Relaxed structures: Fm-3m SrO(100) on P63/mmc Li3P(0001)

8 cells of SrO(100) on 7 of Li3P(0001), with [01-1] along [1-100]; the film is strained by +1.5% and +0.4% in the plane and −0.2% along its normal. The learned potential PET-MAD placed the film on the substrate, for up to three pairs of terminations. DFT then relaxed up to 6 Å on each side of the interface, with the rest of the substrate held and the rest of the film rigid, and the same atoms of each slab alone.

The interface (126 Li, 56 O, 42 P and 56 Sr atoms), relaxed in r2SCAN+rVV10:
280
Lattice="0 7.3111 0 -14.7737 -3.6555 0 0 0 51.84" pbc="T T F"
Li -12.662 -2.435 6.766
Li -10.551 1.22 6.766
Li -6.33 1.22 6.766
Li -2.109 1.22 6.766
Li -8.441 4.876 6.766
Li -4.22 4.876 6.766
Li 0.001 4.876 6.766
P -10.553 -1.218 7.9
P -6.332 -1.218 7.9
P -12.664 2.437 7.9
P -8.443 2.437 7.9
P -4.222 2.437 7.9
P -0.001 2.437 7.9
P -2.111 6.093 7.9
Li -12.664 0 8.014
Li -8.443 0 8.014
Li -4.221 0 8.014
Li 0 0 8.014
Li -10.553 3.655 8.014
Li -6.332 3.655 8.014
Li -2.111 3.655 8.014
Li -12.665 -2.437 9.189
Li -10.555 1.218 9.189
Li -6.333 1.218 9.189
Li -2.112 1.218 9.189
Li -8.444 4.874 9.189
Li -4.223 4.874 9.189
Li -0.002 4.874 9.189
Li -10.555 -1.218 10.425
Li -6.334 -1.218 10.425
Li -12.665 2.437 10.425
Li -8.444 2.437 10.425
Li -4.223 2.437 10.425
Li -0.002 2.437 10.425
Li -2.113 6.093 10.425
P -12.663 -2.437 11.663
Li -12.663 0 11.663
Li -8.442 0 11.663
Li -4.221 0 11.663
Li 0 0 11.663
P -10.553 1.219 11.663
P -6.332 1.219 11.663
P -2.111 1.219 11.663
Li -10.553 3.656 11.663
Li -6.332 3.656 11.663
Li -2.111 3.656 11.663
P -8.442 4.874 11.663
P -4.221 4.874 11.663
P 0 4.874 11.663
Li -10.553 -1.218 12.915
Li -6.332 -1.218 12.915
Li -12.663 2.437 12.915
Li -8.442 2.437 12.915
Li -4.221 2.437 12.915
Li 0 2.437 12.915
Li -2.111 6.093 12.915
Li -12.663 -2.437 14.179
Li -10.553 1.219 14.179
Li -6.332 1.219 14.179
Li -2.111 1.219 14.179
Li -8.442 4.874 14.179
Li -4.221 4.874 14.179
Li 0 4.874 14.179
P -10.553 -1.218 15.43
P -6.332 -1.218 15.43
Li -12.663 0 15.43
Li -8.442 0 15.43
Li -4.221 0 15.43
Li 0 0 15.43
P -12.663 2.437 15.43
P -8.442 2.437 15.43
P -4.221 2.437 15.43
P 0 2.437 15.43
Li -10.553 3.656 15.43
Li -6.332 3.656 15.43
Li -2.111 3.656 15.43
P -2.111 6.093 15.43
Li -12.663 -2.437 16.681
Li -10.553 1.219 16.681
Li -6.332 1.219 16.681
Li -2.111 1.219 16.681
Li -8.442 4.874 16.681
Li -4.221 4.874 16.681
Li 0 4.874 16.681
Li -10.553 -1.218 17.946
Li -6.332 -1.218 17.946
Li -12.663 2.437 17.946
Li -8.442 2.437 17.946
Li -4.221 2.437 17.946
Li 0 2.437 17.946
Li -2.111 6.093 17.946
P -12.663 -2.437 19.197
Li -12.663 0 19.197
Li -8.442 0 19.197
Li -4.221 0 19.197
Li 0 0 19.197
P -10.553 1.219 19.197
P -6.332 1.219 19.197
P -2.111 1.219 19.197
Li -10.553 3.656 19.197
Li -6.332 3.656 19.197
Li -2.111 3.656 19.197
P -8.442 4.874 19.197
P -4.221 4.874 19.197
P 0 4.874 19.197
Li -10.553 -1.218 20.448
Li -6.332 -1.218 20.448
Li -12.663 2.437 20.448
Li -8.442 2.437 20.448
Li -4.221 2.437 20.448
Li 0 2.437 20.448
Li -2.111 6.093 20.448
Li -12.663 -2.437 21.713
Li -10.553 1.219 21.713
Li -6.332 1.219 21.713
Li -2.111 1.219 21.713
Li -8.442 4.874 21.713
Li -4.221 4.874 21.713
Li 0 4.874 21.713
Li -10.551 3.658 22.812
Li -2.115 3.659 22.832
P -10.556 -1.225 22.947
Li -12.653 0.019 22.932
Li -8.437 -0.006 22.928
Li -4.232 -0.005 22.928
Li -0.014 0.019 22.924
P -2.112 6.09 22.95
P -6.334 -1.246 22.958
P -8.454 2.439 22.973
P -4.217 2.439 22.973
P -12.663 2.46 22.956
P -0.002 2.458 22.951
Li -6.334 3.628 22.978
Li -12.672 -2.416 24.148
Li -14.771 1.246 24.146
Li -6.34 1.126 24.219
Li -10.481 1.285 24.167
Li -2.192 1.287 24.171
Li -8.457 4.849 24.186
Li -4.211 4.852 24.187
Li -10.547 -1.13 25.447
Li -6.339 -1.524 25.523
Li -14.757 -1.193 25.488
Li -12.684 2.447 25.512
Li -2.125 6.173 25.457
Li -8.204 2.534 25.712
Li -4.487 2.545 25.696
Li -10.579 3.72 25.898
Li -2.086 3.725 25.969
Li -0.075 0.089 26.237
Li -8.403 0.028 26.294
Li -4.281 0.035 26.288
Li -12.598 0.082 26.274
P -12.649 -2.403 26.615
P -10.55 1.249 26.598
P -2.118 1.254 26.606
P -0.016 4.912 26.605
P -6.341 1.127 26.663
P -8.497 4.896 26.72
P -4.194 4.895 26.719
Li -6.369 3.338 27.71
Li -6.368 -0.96 27.915
Li -10.203 -0.907 27.92
Li -2.544 6.426 27.933
Li -14.041 -0.819 27.967
Li -13.494 2.868 27.982
Li -2.905 3.05 28.021
Li -9.896 3.095 28.012
Sr -8.166 1.136 29.585
Sr -4.608 1.129 29.612
Sr -11.841 1.1 29.727
Sr -0.923 1.101 29.741
O -6.379 3.039 29.75
Sr -11.966 -2.527 29.797
O -13.826 -0.732 29.8
O -10.117 -0.736 29.796
O -6.38 -0.738 29.805
O -13.715 2.93 29.806
O -10.055 2.978 29.824
O -2.717 2.969 29.83
Sr -8.233 4.808 29.835
Sr -4.523 4.806 29.838
Sr -0.794 4.777 29.784
O -2.644 6.576 29.802
O -8.217 1.129 32.241
O -4.551 1.128 32.245
O -11.933 -2.526 32.304
Sr -13.776 -0.706 32.309
Sr -10.065 -0.69 32.303
Sr -6.385 -0.678 32.308
O -11.912 1.118 32.272
O -0.854 1.119 32.279
Sr -13.762 2.947 32.308
Sr -10.061 2.943 32.304
Sr -6.385 2.946 32.284
Sr -2.704 2.943 32.307
O -8.232 4.788 32.332
O -4.532 4.788 32.332
O -0.832 4.782 32.298
Sr -2.698 6.618 32.307
Sr -11.923 -2.529 34.859
O -13.77 -0.701 34.859
O -10.076 -0.701 34.859
O -6.383 -0.701 34.859
Sr -11.923 1.127 34.859
Sr -8.23 1.127 34.859
Sr -4.536 1.126 34.859
Sr -0.843 1.127 34.859
O -13.77 2.954 34.859
O -10.076 2.954 34.859
O -6.383 2.954 34.859
O -2.689 2.954 34.859
Sr -8.23 4.782 34.859
Sr -4.536 4.782 34.859
Sr -0.843 4.782 34.859
O -2.689 6.61 34.859
O -11.923 -2.529 37.427
Sr -13.77 -0.701 37.427
Sr -10.076 -0.701 37.427
Sr -6.383 -0.701 37.427
O -11.923 1.127 37.427
O -8.23 1.127 37.427
O -4.536 1.126 37.427
O -0.843 1.127 37.427
Sr -13.77 2.954 37.427
Sr -10.076 2.954 37.427
Sr -6.383 2.954 37.427
Sr -2.689 2.954 37.427
O -8.23 4.782 37.427
O -4.536 4.782 37.427
O -0.843 4.782 37.427
Sr -2.689 6.61 37.427
Sr -11.923 -2.529 39.995
O -13.77 -0.701 39.995
O -10.076 -0.701 39.995
O -6.383 -0.701 39.995
Sr -11.923 1.127 39.995
Sr -8.23 1.127 39.995
Sr -4.536 1.126 39.995
Sr -0.843 1.127 39.995
O -13.77 2.954 39.995
O -10.076 2.954 39.995
O -6.383 2.954 39.995
O -2.689 2.954 39.995
Sr -8.23 4.782 39.995
Sr -4.536 4.782 39.995
Sr -0.843 4.782 39.995
O -2.689 6.61 39.995
O -11.925 -2.528 42.565
Sr -13.769 -0.699 42.564
Sr -10.076 -0.699 42.564
Sr -6.382 -0.699 42.564
O -11.925 1.128 42.565
O -8.232 1.128 42.565
O -4.539 1.128 42.565
O -0.845 1.127 42.565
Sr -13.769 2.956 42.564
Sr -10.076 2.956 42.564
Sr -6.382 2.956 42.564
Sr -2.689 2.956 42.564
O -8.232 4.783 42.565
O -4.539 4.783 42.565
O -0.845 4.783 42.565
Sr -2.689 6.612 42.564
O -13.771 -0.706 45.033
O -10.078 -0.706 45.033
O -6.384 -0.706 45.033
O -13.771 2.949 45.033
O -10.078 2.949 45.033
O -6.384 2.949 45.033
O -2.691 2.949 45.033
O -2.691 6.605 45.033
Sr -11.924 -2.529 45.099
Sr -11.924 1.127 45.099
Sr -8.23 1.127 45.099
Sr -4.537 1.127 45.099
Sr -0.844 1.127 45.099
Sr -8.23 4.782 45.099
Sr -4.537 4.782 45.099
Sr -0.844 4.782 45.099

The strained slab of Fm-3m SrO(100) alone (56 O and 56 Sr atoms), relaxed in r2SCAN+rVV10:
112
Lattice="0 7.3111 0 -14.7737 -3.6555 0 0 0 28.8" pbc="T T F"
Sr -11.924 -2.527 6.741
Sr -11.924 1.129 6.741
Sr -8.231 1.129 6.741
Sr -4.537 1.129 6.741
Sr -0.844 1.129 6.741
Sr -8.231 4.784 6.741
Sr -4.537 4.784 6.741
Sr -0.844 4.784 6.741
O -13.771 -0.702 6.797
O -10.077 -0.702 6.797
O -6.384 -0.702 6.797
O -13.771 2.954 6.797
O -10.077 2.954 6.797
O -6.384 2.954 6.797
O -2.691 2.954 6.797
O -2.691 6.61 6.797
O -11.924 -2.527 9.248
O -11.924 1.129 9.248
O -8.231 1.129 9.248
O -4.537 1.129 9.248
O -0.844 1.129 9.248
O -8.231 4.784 9.248
O -4.537 4.784 9.248
O -0.844 4.784 9.248
Sr -13.771 -0.699 9.274
Sr -10.077 -0.699 9.274
Sr -6.384 -0.699 9.274
Sr -13.771 2.956 9.274
Sr -10.077 2.956 9.274
Sr -6.384 2.956 9.274
Sr -2.69 2.956 9.274
Sr -2.69 6.612 9.274
Sr -11.923 -2.527 11.832
O -13.77 -0.699 11.832
O -10.077 -0.699 11.832
O -6.383 -0.699 11.832
Sr -11.923 1.129 11.832
Sr -8.23 1.129 11.832
Sr -4.536 1.129 11.832
Sr -0.843 1.129 11.832
O -13.77 2.956 11.832
O -10.077 2.956 11.832
O -6.383 2.956 11.832
O -2.69 2.956 11.832
Sr -8.23 4.784 11.832
Sr -4.536 4.784 11.832
Sr -0.843 4.784 11.832
O -2.69 6.612 11.832
O -11.923 -2.527 14.4
Sr -13.77 -0.699 14.4
Sr -10.077 -0.699 14.4
Sr -6.383 -0.699 14.4
O -11.923 1.129 14.4
O -8.23 1.129 14.4
O -4.536 1.129 14.4
O -0.843 1.129 14.4
Sr -13.77 2.956 14.4
Sr -10.077 2.956 14.4
Sr -6.383 2.956 14.4
Sr -2.69 2.956 14.4
O -8.23 4.784 14.4
O -4.536 4.784 14.4
O -0.843 4.784 14.4
Sr -2.69 6.612 14.4
Sr -11.923 -2.527 16.968
O -13.77 -0.699 16.968
O -10.077 -0.699 16.968
O -6.383 -0.699 16.968
Sr -11.923 1.129 16.968
Sr -8.23 1.129 16.968
Sr -4.536 1.129 16.968
Sr -0.843 1.129 16.968
O -13.77 2.956 16.968
O -10.077 2.956 16.968
O -6.383 2.956 16.968
O -2.69 2.956 16.968
Sr -8.23 4.784 16.968
Sr -4.536 4.784 16.968
Sr -0.843 4.784 16.968
O -2.69 6.612 16.968
O -11.926 -2.526 19.538
Sr -13.769 -0.697 19.537
Sr -10.076 -0.697 19.537
Sr -6.382 -0.697 19.537
O -11.926 1.13 19.538
O -8.232 1.13 19.538
O -4.539 1.13 19.538
O -0.845 1.13 19.538
Sr -13.769 2.959 19.537
Sr -10.076 2.959 19.537
Sr -6.382 2.959 19.537
Sr -2.689 2.959 19.537
O -8.232 4.785 19.538
O -4.539 4.785 19.538
O -0.845 4.785 19.538
Sr -2.689 6.614 19.537
O -13.771 -0.704 22.006
O -10.078 -0.704 22.006
O -6.385 -0.704 22.006
O -13.771 2.951 22.006
O -10.078 2.951 22.006
O -6.385 2.951 22.006
O -2.691 2.951 22.006
O -2.691 6.607 22.006
Sr -11.924 -2.527 22.072
Sr -11.924 1.129 22.072
Sr -8.231 1.129 22.072
Sr -4.537 1.129 22.072
Sr -0.844 1.129 22.072
Sr -8.231 4.784 22.072
Sr -4.537 4.784 22.072
Sr -0.844 4.784 22.072
